Relaxed structures: Pm-3m Ni3Ge(110) on Pnma Sr3GeO(100)

4 cells of Ni3Ge(110) on 1 of Sr3GeO(100), with [001] along [001]; the film is strained by +1.2% and +1.0% in the plane and −0.6% along its normal. The learned potential PET-MAD placed the film on the substrate, for up to three pairs of terminations. DFT then relaxed up to 6 Å on each side of the interface, with the rest of the substrate held and the rest of the film rigid, and the same atoms of each slab alone.

The interface (34 Ge, 60 Ni, 14 O and 42 Sr atoms), relaxed in r2SCAN+rVV10:
150
Lattice="7.1282 0 0 0 10.0686 0 0 0 50.4" pbc="T T F"
Sr 1.11 0.029 6.909
Sr 6.179 5.039 6.852
Sr 3.358 7.479 8.047
Sr 3.781 2.507 8.069
O 4.014 5.009 8.084
O 3.233 10.053 8.158
Ge 0.01 2.479 8.401
Ge 0.103 7.492 8.373
Sr 5.468 9.826 9.668
Sr 1.79 4.812 9.915
Sr 5.325 5.294 10.081
Sr 1.973 0.207 10.245
Sr 6.764 2.494 11.718
Ge 3.589 7.576 11.653
Ge 3.527 2.583 11.839
O 0.009 5.019 11.782
Sr 0.384 7.553 11.784
O 7.096 10.065 11.773
Sr 5.174 5.329 13.361
Sr 5.174 9.774 13.361
Sr 1.61 0.295 13.703
Sr 1.61 4.74 13.703
Ge 7.101 7.551 15.194
O 3.564 0 15.311
Sr 3.969 2.517 15.266
O 3.564 5.034 15.311
Ge 0.027 2.517 15.429
Sr 3.159 7.551 15.356
Sr 5.518 5.329 16.92
Sr 5.518 9.774 16.92
Sr 1.954 0.295 17.261
Sr 1.954 4.74 17.261
Sr 6.723 2.517 18.825
Ge 3.591 7.551 18.753
O 0 0 18.87
O 0 5.034 18.87
Sr 0.405 7.551 18.915
Ge 3.537 2.517 18.987
Sr 5.174 5.329 20.478
Sr 5.174 9.774 20.478
Sr 1.61 0.295 20.82
Sr 1.61 4.74 20.82
Ge 7.101 7.551 22.311
O 3.564 0 22.428
Sr 3.969 2.517 22.383
O 3.564 5.034 22.428
Ge 0.027 2.517 22.545
Sr 3.159 7.551 22.473
Sr 5.518 5.329 24.036
Sr 5.518 9.774 24.036
Sr 1.954 0.295 24.378
Sr 1.954 4.74 24.378
Ge 3.657 7.48 25.843
O 7.058 10.058 25.843
Sr 6.889 2.428 26.008
Ge 3.661 2.548 25.996
O 0.053 5.06 25.953
Sr 0.416 7.68 26.091
Sr 1.945 4.809 27.594
Sr 5.306 5.223 27.648
Sr 5.129 9.956 27.663
Ge 6.972 2.58 29.294
Ge 7.058 7.665 29.29
Sr 1.841 0.134 29.361
O 3.415 5.121 29.368
O 4.072 9.793 29.777
Sr 3.899 7.306 30.25
Sr 4.013 3.114 30.377
Sr 0.963 5.138 30.682
Ni 0.551 2.455 31.425
Ni 0.575 7.825 31.426
Sr 5.675 0.057 31.525
Ni 2.316 1.352 32.615
Ni 5.963 6.48 32.629
Ni 2.309 8.973 32.625
Ni 5.983 3.836 32.656
Ni 2.251 3.77 32.761
Ni 2.267 6.542 32.755
Ge 4.144 2.615 33.695
Ni 4.107 5.149 33.658
Ge 4.144 7.701 33.683
Ni 0.584 0.127 33.843
Ge 0.486 2.573 33.837
Ni 0.557 5.17 33.85
Ge 0.482 7.738 33.827
Ni 4.024 0.128 33.908
Ni 5.864 1.388 34.955
Ni 5.859 3.916 35.049
Ni 5.85 6.409 35.034
Ni 5.863 8.933 34.951
Ni 2.31 1.424 35.054
Ni 2.35 3.924 35.099
Ni 2.359 6.4 35.096
Ni 2.309 8.897 35.052
Ni 4.112 2.63 36.244
Ge 4.111 5.161 36.248
Ni 4.112 7.694 36.244
Ge 0.521 0.126 36.261
Ge 4.102 0.125 36.299
Ni 0.522 2.649 36.263
Ge 0.533 5.162 36.278
Ni 0.522 7.67 36.256
Ni 2.314 1.385 37.504
Ni 5.883 1.382 37.488
Ni 2.325 3.898 37.523
Ni 5.877 3.901 37.511
Ni 2.324 6.425 37.522
Ni 5.877 6.42 37.506
Ni 2.312 8.937 37.501
Ni 5.885 8.938 37.488
Ni 0.535 0.126 38.731
Ni 4.099 0.126 38.731
Ge 0.535 2.644 38.731
Ge 4.099 2.644 38.731
Ni 0.535 5.161 38.731
Ni 4.099 5.161 38.731
Ge 0.535 7.678 38.731
Ge 4.099 7.678 38.731
Ni 2.317 1.384 39.97
Ni 5.881 1.384 39.97
Ni 2.317 3.904 39.97
Ni 5.881 3.904 39.97
Ni 2.317 6.418 39.97
Ni 5.881 6.418 39.97
Ni 2.317 8.938 39.97
Ni 5.881 8.938 39.97
Ge 0.536 0.128 41.176
Ge 4.1 0.128 41.176
Ni 0.535 2.645 41.167
Ni 4.099 2.645 41.167
Ge 0.536 5.162 41.176
Ge 4.1 5.162 41.176
Ni 0.535 7.679 41.167
Ni 4.099 7.679 41.167
Ni 2.317 1.405 42.475
Ni 5.881 1.405 42.475
Ni 2.317 3.89 42.474
Ni 5.881 3.89 42.474
Ni 2.317 6.439 42.475
Ni 5.881 6.439 42.475
Ni 2.317 8.925 42.474
Ni 5.881 8.925 42.474
Ni 0.536 0.13 43.542
Ni 4.1 0.13 43.542
Ni 0.536 5.164 43.542
Ni 4.1 5.164 43.542
Ge 0.536 2.648 43.573
Ge 4.1 2.648 43.573
Ge 0.536 7.682 43.573
Ge 4.1 7.682 43.573

The slab of Pnma Sr3GeO(100) alone (14 Ge, 14 O and 42 Sr atoms), relaxed in r2SCAN+rVV10:
70
Lattice="7.1282 0 0 0 10.0686 0 0 0 38.4" pbc="T T F"
Sr 1.11 0.029 7.235
Sr 6.179 5.039 7.179
Sr 3.781 2.507 8.396
O 4.014 5.009 8.411
Sr 3.358 7.479 8.374
O 3.233 10.053 8.484
Ge 0.01 2.479 8.728
Ge 0.103 7.492 8.7
Sr 5.468 9.826 9.995
Sr 1.79 4.812 10.241
Sr 5.325 5.294 10.408
Sr 1.973 0.207 10.571
Sr 6.764 2.494 12.045
Ge 3.589 7.576 11.98
O 0.009 5.019 12.109
Sr 0.384 7.553 12.111
O 7.096 10.065 12.1
Ge 3.527 2.583 12.166
Sr 5.174 5.329 13.688
Sr 5.174 9.774 13.688
Sr 1.61 0.295 14.03
Sr 1.61 4.74 14.03
Ge 7.101 7.551 15.521
O 3.564 0 15.638
Sr 3.969 2.517 15.593
O 3.564 5.034 15.638
Sr 3.159 7.551 15.683
Ge 0.027 2.517 15.755
Sr 5.518 5.329 17.246
Sr 5.518 9.774 17.246
Sr 1.954 0.295 17.588
Sr 1.954 4.74 17.588
Ge 3.591 7.551 19.079
O 0 0 19.196
Sr 6.723 2.517 19.151
O 0 5.034 19.196
Sr 0.405 7.551 19.241
Ge 3.537 2.517 19.314
Sr 5.174 5.329 20.805
Sr 5.174 9.774 20.805
Sr 1.61 0.295 21.146
Sr 1.61 4.74 21.146
Ge 7.101 7.551 22.637
Sr 3.969 2.517 22.71
O 3.564 0 22.755
O 3.564 5.034 22.755
Sr 3.159 7.551 22.8
Ge 0.027 2.517 22.872
Sr 5.518 5.329 24.363
Sr 5.518 9.774 24.363
Sr 1.954 0.295 24.705
Sr 1.954 4.74 24.705
O 0.036 0 26.289
Sr 6.766 2.512 26.288
O 7.113 5.046 26.282
Ge 3.595 7.489 26.277
Sr 0.351 7.575 26.341
Ge 3.545 2.5 26.438
Sr 5.159 9.882 27.832
Sr 1.802 4.81 27.991
Sr 5.339 5.237 28.142
Sr 1.67 0.212 28.409
Ge 7.011 2.557 29.68
Ge 7.112 7.569 29.653
O 3.876 0.007 29.891
Sr 3.369 7.548 29.938
Sr 3.736 2.593 29.967
O 3.098 5.053 29.978
Sr 0.952 5.02 31.233
Sr 5.981 10.032 31.171

The strained slab of Pm-3m Ni3Ge(110) alone (20 Ge and 60 Ni atoms), relaxed in r2SCAN+rVV10:
80
Lattice="7.1282 0 0 0 10.0686 0 0 0 24" pbc="T T F"
Ni 2.334 1.375 6.564
Ni 5.897 1.375 6.564
Ni 2.333 3.929 6.565
Ni 5.898 3.929 6.565
Ni 2.333 6.409 6.564
Ni 5.898 6.409 6.564
Ni 2.334 8.964 6.564
Ni 5.896 8.963 6.565
Ge 0.551 2.651 7.539
Ge 4.116 2.652 7.54
Ge 0.552 7.687 7.538
Ge 4.115 7.685 7.54
Ni 0.551 0.135 7.678
Ni 4.115 0.135 7.68
Ni 0.551 5.17 7.679
Ni 4.116 5.169 7.678
Ni 2.333 1.395 8.917
Ni 5.897 1.397 8.916
Ni 2.334 3.909 8.918
Ni 5.897 3.91 8.918
Ni 2.333 6.43 8.917
Ni 5.898 6.431 8.917
Ni 2.333 8.943 8.917
Ni 5.898 8.944 8.918
Ge 0.551 0.134 10.126
Ge 4.116 0.134 10.127
Ni 0.551 2.652 10.094
Ni 4.115 2.652 10.096
Ge 0.551 5.169 10.126
Ge 4.116 5.169 10.126
Ni 0.551 7.686 10.095
Ni 4.115 7.686 10.095
Ni 2.333 1.393 11.358
Ni 5.897 1.392 11.357
Ni 2.333 3.909 11.358
Ni 5.898 3.909 11.359
Ni 2.333 6.427 11.358
Ni 5.897 6.427 11.358
Ni 2.333 8.944 11.358
Ni 5.897 8.943 11.359
Ni 0.551 0.134 12.583
Ni 4.115 0.134 12.583
Ge 0.551 2.651 12.583
Ge 4.115 2.651 12.583
Ni 0.551 5.168 12.583
Ni 4.115 5.168 12.583
Ge 0.551 7.685 12.583
Ge 4.115 7.685 12.583
Ni 2.333 1.392 13.822
Ni 5.897 1.392 13.822
Ni 2.333 3.911 13.821
Ni 5.897 3.911 13.821
Ni 2.333 6.426 13.822
Ni 5.897 6.426 13.822
Ni 2.333 8.945 13.821
Ni 5.897 8.945 13.821
Ge 0.552 0.135 15.027
Ge 4.116 0.135 15.027
Ni 0.551 2.653 15.018
Ni 4.115 2.653 15.018
Ge 0.552 5.169 15.027
Ge 4.116 5.169 15.027
Ni 0.551 7.687 15.018
Ni 4.115 7.687 15.018
Ni 2.333 1.412 16.327
Ni 5.897 1.412 16.327
Ni 2.333 3.898 16.326
Ni 5.898 3.898 16.326
Ni 2.333 6.447 16.327
Ni 5.897 6.447 16.327
Ni 2.333 8.932 16.326
Ni 5.898 8.932 16.326
Ni 0.552 0.138 17.393
Ni 4.116 0.138 17.393
Ge 0.552 2.655 17.424
Ge 4.116 2.655 17.424
Ni 0.552 5.172 17.393
Ni 4.116 5.172 17.393
Ge 0.552 7.69 17.424
Ge 4.116 7.69 17.424

The interface (34 Ge, 60 Ni, 14 O and 42 Sr atoms), relaxed in r2SCAN+rVV10:
150
Lattice="7.1282 0 0 0 10.0686 0 0 0 50.4" pbc="T T F"
Sr 1.279 0.061 6.637
Sr 1.278 4.978 6.635
Sr 3.939 2.519 7.712
O 3.374 0.057 7.933
O 3.373 4.974 7.93
Sr 3.493 7.553 7.965
Ge 0.22 7.553 8.055
Ge 0.11 2.516 8.162
Sr 5.58 5.208 9.386
Sr 5.577 9.895 9.387
Sr 2.047 0.258 9.999
Sr 2.046 4.777 9.997
Ge 3.642 7.553 11.349
O 7.118 0.014 11.488
Sr 6.74 2.518 11.479
O 7.119 5.019 11.486
Sr 0.336 7.552 11.46
Ge 3.582 2.519 11.662
Sr 5.174 5.329 13.083
Sr 5.174 9.774 13.083
Sr 1.61 0.295 13.425
Sr 1.61 4.74 13.425
Ge 7.101 7.551 14.916
O 3.564 0 15.034
Sr 3.969 2.517 14.989
O 3.564 5.034 15.034
Sr 3.159 7.551 15.079
Ge 0.027 2.517 15.151
Sr 5.518 5.329 16.642
Sr 5.518 9.774 16.642
Sr 1.954 0.295 16.984
Sr 1.954 4.74 16.984
Sr 6.723 2.517 18.547
Ge 3.591 7.551 18.475
O 0 0 18.592
O 0 5.034 18.592
Sr 0.405 7.551 18.637
Ge 3.537 2.517 18.709
Sr 5.174 5.329 20.2
Sr 5.174 9.774 20.2
Sr 1.61 0.295 20.542
Sr 1.61 4.74 20.542
Ge 7.101 7.551 22.033
Sr 3.969 2.517 22.105
O 3.564 0 22.15
O 3.564 5.034 22.15
Sr 3.159 7.551 22.195
Ge 0.027 2.517 22.267
Sr 5.518 5.329 23.758
Sr 5.518 9.774 23.758
Sr 1.954 0.295 24.1
Sr 1.954 4.74 24.1
Ge 3.583 7.464 25.411
O 7.124 0.028 25.647
Sr 0.409 7.598 25.583
Sr 6.79 2.515 25.661
O 0.038 5.038 25.723
Ge 3.529 2.519 25.918
Sr 5.072 9.565 27.219
Sr 5.166 5.433 27.429
Sr 1.873 5.175 27.626
Sr 1.86 0.157 27.948
Ge 0.1 7.647 28.731
O 3.742 9.559 29.176
O 3.646 5.346 29.335
Sr 2.867 7.562 30.326
Sr 5.704 9.77 30.548
Sr 3.068 3.431 30.706
Sr 6.136 5.818 30.916
Ge 6.477 2.633 31.501
Ni 0.842 1.26 32.718
Ni 4.824 1.344 32.789
Ni 0.862 3.805 32.834
Ni 0.976 8.76 32.826
Ni 4.878 3.789 32.909
Ni 1.311 6.287 32.92
Ni 4.334 6.354 32.979
Ni 4.649 8.765 32.965
Ge 2.815 0.09 33.426
Ni 2.827 2.448 33.824
Ge 2.854 4.809 33.888
Ni 6.415 7.404 33.897
Ge 6.408 9.997 33.983
Ge 6.446 5.09 34.051
Ni 2.798 7.778 34.109
Ni 6.439 2.442 34.184
Ni 1.172 1.115 35.183
Ni 4.522 1.088 35.179
Ni 1.121 3.7 35.266
Ni 4.585 3.663 35.288
Ni 1.113 6.237 35.296
Ni 4.595 6.187 35.305
Ni 0.941 8.735 35.271
Ni 4.73 8.684 35.34
Ge 2.847 2.396 36.436
Ni 2.844 9.897 36.431
Ge 6.414 2.42 36.52
Ni 2.848 4.938 36.491
Ni 6.416 4.93 36.468
Ge 6.419 7.436 36.485
Ge 2.85 7.468 36.5
Ni 6.405 10.058 36.472
Ni 1.098 1.163 37.694
Ni 4.595 1.173 37.69
Ni 1.069 3.672 37.722
Ni 4.628 3.686 37.732
Ni 1.064 6.194 37.734
Ni 4.633 6.205 37.732
Ni 1.048 8.72 37.718
Ni 4.643 8.734 37.749
Ni 2.847 2.421 38.947
Ni 6.411 2.421 38.947
Ge 2.847 4.938 38.947
Ge 6.411 4.938 38.947
Ni 2.847 7.455 38.947
Ni 6.411 7.455 38.947
Ge 2.847 9.972 38.947
Ge 6.411 9.972 38.947
Ni 1.065 1.163 40.185
Ni 4.629 1.163 40.185
Ni 1.065 3.679 40.186
Ni 4.629 3.679 40.186
Ni 1.065 6.198 40.185
Ni 4.629 6.198 40.185
Ni 1.065 8.713 40.186
Ni 4.629 8.713 40.186
Ge 2.848 2.422 41.391
Ge 6.412 2.422 41.391
Ni 2.848 4.939 41.383
Ni 6.412 4.939 41.383
Ge 2.848 7.456 41.391
Ge 6.412 7.456 41.391
Ni 2.848 9.974 41.383
Ni 6.412 9.974 41.383
Ni 1.066 1.15 42.69
Ni 4.63 1.15 42.69
Ni 1.065 3.699 42.691
Ni 4.629 3.699 42.691
Ni 1.066 6.184 42.69
Ni 4.63 6.184 42.69
Ni 1.065 8.734 42.691
Ni 4.629 8.734 42.691
Ni 2.848 2.424 43.757
Ni 6.412 2.424 43.757
Ge 2.848 4.942 43.788
Ge 6.412 4.942 43.788
Ni 2.848 7.459 43.757
Ni 6.412 7.459 43.757
Ge 2.848 9.976 43.788
Ge 6.412 9.976 43.788

The slab of Pnma Sr3GeO(100) alone (14 Ge, 14 O and 42 Sr atoms), relaxed in r2SCAN+rVV10:
70
Lattice="7.1282 0 0 0 10.0686 0 0 0 38.4" pbc="T T F"
Sr 1.279 0.061 7.245
Sr 1.278 4.978 7.243
Sr 3.939 2.519 8.32
O 3.374 0.057 8.54
O 3.373 4.974 8.537
Sr 3.493 7.553 8.573
Ge 0.22 7.553 8.663
Ge 0.11 2.516 8.77
Sr 5.58 5.208 9.993
Sr 5.577 9.895 9.995
Sr 2.047 0.258 10.607
Sr 2.046 4.777 10.605
Ge 3.642 7.553 11.957
O 7.118 0.014 12.095
Sr 6.74 2.518 12.086
O 7.119 5.019 12.094
Sr 0.336 7.552 12.068
Ge 3.582 2.519 12.269
Sr 5.174 5.329 13.691
Sr 5.174 9.774 13.691
Sr 1.61 0.295 14.033
Sr 1.61 4.74 14.033
Ge 7.101 7.551 15.524
O 3.564 0 15.641
Sr 3.969 2.517 15.596
O 3.564 5.034 15.641
Sr 3.159 7.551 15.686
Ge 0.027 2.517 15.758
Sr 5.518 5.329 17.249
Sr 5.518 9.774 17.249
Sr 1.954 0.295 17.591
Sr 1.954 4.74 17.591
Ge 3.591 7.551 19.082
O 0 0 19.199
Sr 6.723 2.517 19.154
O 0 5.034 19.199
Sr 0.405 7.551 19.244
Ge 3.537 2.517 19.317
Sr 5.174 5.329 20.808
Sr 5.174 9.774 20.808
Sr 1.61 0.295 21.149
Sr 1.61 4.74 21.149
Ge 7.101 7.551 22.64
Sr 3.969 2.517 22.713
O 3.564 0 22.758
O 3.564 5.034 22.758
Sr 3.159 7.551 22.803
Ge 0.027 2.517 22.875
Sr 5.518 5.329 24.366
Sr 5.518 9.774 24.366
Sr 1.954 0.295 24.708
Sr 1.954 4.74 24.708
Ge 3.548 7.551 26.188
Sr 6.802 2.517 26.319
O 0.021 5.045 26.303
Sr 0.375 7.551 26.307
O 0.02 10.057 26.303
Ge 3.497 2.517 26.456
Sr 5.104 5.267 27.81
Sr 5.104 9.835 27.81
Sr 1.572 0.167 28.393
Sr 1.571 4.866 28.393
Ge 7.001 7.55 29.639
Ge 6.91 2.516 29.709
Sr 3.633 2.516 29.806
O 3.772 5.084 29.851
O 3.772 10.018 29.851
Sr 3.23 7.551 29.971
Sr 5.853 5.084 31.172
Sr 5.853 10.017 31.172

The interface (34 Ge, 60 Ni, 14 O and 42 Sr atoms), relaxed in r2SCAN+rVV10:
150
Lattice="7.1282 0 0 0 10.0686 0 0 0 50.4" pbc="T T F"
Sr 1.279 0.061 6.769
Sr 1.278 4.978 6.767
Sr 3.939 2.519 7.844
O 3.374 0.057 8.065
O 3.373 4.974 8.061
Sr 3.493 7.553 8.097
Ge 0.22 7.553 8.187
Ge 0.11 2.516 8.294
Sr 5.58 5.208 9.518
Sr 5.577 9.895 9.519
Sr 2.047 0.258 10.131
Sr 2.046 4.777 10.129
Ge 3.642 7.553 11.481
O 7.118 0.014 11.619
Sr 6.74 2.518 11.61
O 7.119 5.019 11.618
Sr 0.336 7.552 11.592
Ge 3.582 2.519 11.793
Sr 5.174 5.329 13.215
Sr 5.174 9.774 13.215
Sr 1.61 0.295 13.557
Sr 1.61 4.74 13.557
Ge 7.101 7.551 15.048
Sr 3.969 2.517 15.12
O 3.564 0 15.165
O 3.564 5.034 15.165
Sr 3.159 7.551 15.21
Ge 0.027 2.517 15.282
Sr 5.518 5.329 16.773
Sr 5.518 9.774 16.773
Sr 1.954 0.295 17.115
Sr 1.954 4.74 17.115
Ge 3.591 7.551 18.606
O 0 0 18.724
Sr 6.723 2.517 18.678
O 0 5.034 18.724
Ge 3.537 2.517 18.841
Sr 0.405 7.551 18.768
Sr 5.174 5.329 20.332
Sr 5.174 9.774 20.332
Sr 1.61 0.295 20.674
Sr 1.61 4.74 20.674
Sr 3.969 2.517 22.237
Ge 7.101 7.551 22.165
O 3.564 0 22.282
O 3.564 5.034 22.282
Sr 3.159 7.551 22.327
Ge 0.027 2.517 22.399
Sr 5.518 5.329 23.89
Sr 5.518 9.774 23.89
Sr 1.954 0.295 24.232
Sr 1.954 4.74 24.232
Ge 3.564 7.551 25.618
Sr 6.838 2.516 25.845
O 0.016 5.043 25.777
Sr 0.326 7.551 25.81
O 0.016 10.058 25.777
Ge 3.555 2.516 25.883
Sr 5.053 5.233 27.405
Sr 5.053 9.867 27.406
Sr 1.608 0.098 27.872
Sr 1.608 4.933 27.872
Ge 6.964 7.549 29.001
Ge 6.845 2.514 29.103
O 3.605 5.071 29.312
O 3.605 10.025 29.312
Sr 3.286 2.515 29.817
Sr 2.985 7.55 29.976
Sr 5.826 5.104 30.69
Sr 5.827 9.994 30.691
Ge 0.575 2.509 32.687
Ge 0.583 7.543 32.729
Ge 4.2 2.508 32.874
Ni 0.666 5.022 32.881
Ni 4.07 5.022 32.895
Ge 4.203 7.543 32.891
Ni 0.666 10.063 32.882
Ni 4.07 10.063 32.894
Ni 5.962 1.249 33.914
Ni 2.363 1.291 33.939
Ni 2.363 3.725 33.938
Ni 5.962 3.768 33.914
Ni 5.962 6.28 33.921
Ni 2.366 8.764 33.949
Ni 5.962 8.805 33.921
Ni 2.366 6.321 33.951
Ni 0.581 2.508 35.193
Ni 4.178 2.509 35.242
Ni 0.582 7.543 35.208
Ge 0.6 5.023 35.254
Ge 4.165 5.024 35.251
Ni 4.178 7.543 35.252
Ge 0.6 10.062 35.254
Ge 4.165 10.061 35.251
Ni 5.947 1.247 36.446
Ni 2.376 1.254 36.439
Ni 2.376 3.763 36.438
Ni 5.947 3.769 36.446
Ni 2.376 6.286 36.444
Ni 5.947 6.28 36.448
Ni 2.376 8.799 36.443
Ni 5.947 8.805 36.448
Ge 0.595 2.508 37.68
Ge 4.162 2.508 37.707
Ni 0.599 5.024 37.689
Ni 4.157 5.024 37.679
Ge 0.595 7.542 37.686
Ge 4.162 7.542 37.71
Ni 0.599 10.06 37.689
Ni 4.157 10.06 37.679
Ni 2.378 1.249 38.919
Ni 5.943 1.249 38.919
Ni 2.378 3.766 38.919
Ni 5.943 3.766 38.919
Ni 2.378 6.283 38.919
Ni 5.943 6.283 38.919
Ni 2.378 8.8 38.919
Ni 5.943 8.8 38.919
Ge 0.597 5.026 40.144
Ge 4.161 5.026 40.144
Ge 0.597 10.061 40.144
Ge 4.161 10.061 40.144
Ni 0.596 2.509 40.17
Ni 4.16 2.509 40.17
Ni 0.596 7.543 40.17
Ni 4.16 7.543 40.17
Ni 2.379 1.256 41.346
Ni 5.943 1.256 41.346
Ni 2.379 3.765 41.346
Ni 5.944 3.765 41.346
Ni 2.379 6.291 41.346
Ni 5.943 6.291 41.346
Ni 2.379 8.8 41.346
Ni 5.944 8.8 41.346
Ni 0.597 5.028 42.587
Ni 4.161 5.028 42.587
Ni 0.597 10.063 42.587
Ni 4.161 10.063 42.587
Ge 0.599 2.51 42.714
Ge 4.163 2.51 42.714
Ge 0.599 7.544 42.714
Ge 4.163 7.544 42.714
Ni 2.381 1.238 43.699
Ni 5.945 1.238 43.699
Ni 2.379 3.783 43.698
Ni 5.943 3.783 43.698
Ni 2.381 6.273 43.699
Ni 5.945 6.273 43.699
Ni 2.379 8.817 43.698
Ni 5.943 8.817 43.698

The strained slab of Pm-3m Ni3Ge(110) alone (20 Ge and 60 Ni atoms), relaxed in r2SCAN+rVV10:
80
Lattice="7.1282 0 0 0 10.0686 0 0 0 24" pbc="T T F"
Ge 0.576 2.508 6.578
Ge 4.14 2.508 6.578
Ni 0.576 5.024 6.605
Ni 4.14 5.024 6.605
Ge 0.576 7.542 6.578
Ge 4.14 7.542 6.578
Ni 0.576 10.059 6.605
Ni 4.14 10.059 6.605
Ni 2.357 1.265 7.671
Ni 5.921 1.265 7.671
Ni 2.357 3.75 7.671
Ni 5.921 3.75 7.671
Ni 2.357 6.3 7.671
Ni 5.921 6.3 7.671
Ni 2.357 8.784 7.671
Ni 5.921 8.784 7.671
Ni 0.575 2.506 8.985
Ni 4.139 2.506 8.985
Ge 0.576 5.023 8.969
Ge 4.141 5.023 8.969
Ni 0.575 7.54 8.985
Ni 4.139 7.54 8.985
Ge 0.576 10.057 8.969
Ge 4.141 10.057 8.969
Ni 2.358 1.246 10.173
Ni 5.922 1.246 10.173
Ni 2.358 3.763 10.173
Ni 5.922 3.763 10.173
Ni 2.358 6.28 10.173
Ni 5.922 6.28 10.173
Ni 2.358 8.797 10.173
Ni 5.922 8.797 10.173
Ge 0.577 2.505 11.438
Ge 4.141 2.505 11.438
Ni 0.575 5.022 11.409
Ni 4.139 5.022 11.409
Ge 0.577 7.539 11.438
Ge 4.141 7.539 11.438
Ni 0.575 10.056 11.409
Ni 4.139 10.056 11.409
Ni 2.358 1.245 12.642
Ni 5.922 1.245 12.642
Ni 2.358 3.762 12.642
Ni 5.922 3.762 12.642
Ni 2.358 6.28 12.642
Ni 5.922 6.28 12.642
Ni 2.358 8.797 12.642
Ni 5.922 8.797 12.642
Ni 0.575 2.505 13.893
Ni 4.139 2.505 13.893
Ge 0.576 5.022 13.867
Ge 4.14 5.022 13.867
Ni 0.575 7.54 13.893
Ni 4.139 7.54 13.893
Ge 0.576 10.057 13.867
Ge 4.14 10.057 13.867
Ni 2.358 1.253 15.068
Ni 5.922 1.253 15.068
Ni 2.358 3.762 15.069
Ni 5.923 3.762 15.069
Ni 2.358 6.287 15.068
Ni 5.922 6.287 15.068
Ni 2.358 8.796 15.069
Ni 5.923 8.796 15.069
Ni 0.576 5.024 16.31
Ni 4.14 5.024 16.31
Ni 0.576 10.059 16.31
Ni 4.14 10.059 16.31
Ge 0.578 2.506 16.437
Ge 4.142 2.506 16.437
Ge 0.578 7.54 16.437
Ge 4.142 7.54 16.437
Ni 2.36 1.235 17.422
Ni 5.924 1.235 17.422
Ni 2.358 3.779 17.421
Ni 5.922 3.779 17.421
Ni 2.36 6.269 17.422
Ni 5.924 6.269 17.422
Ni 2.358 8.813 17.421
Ni 5.922 8.813 17.421
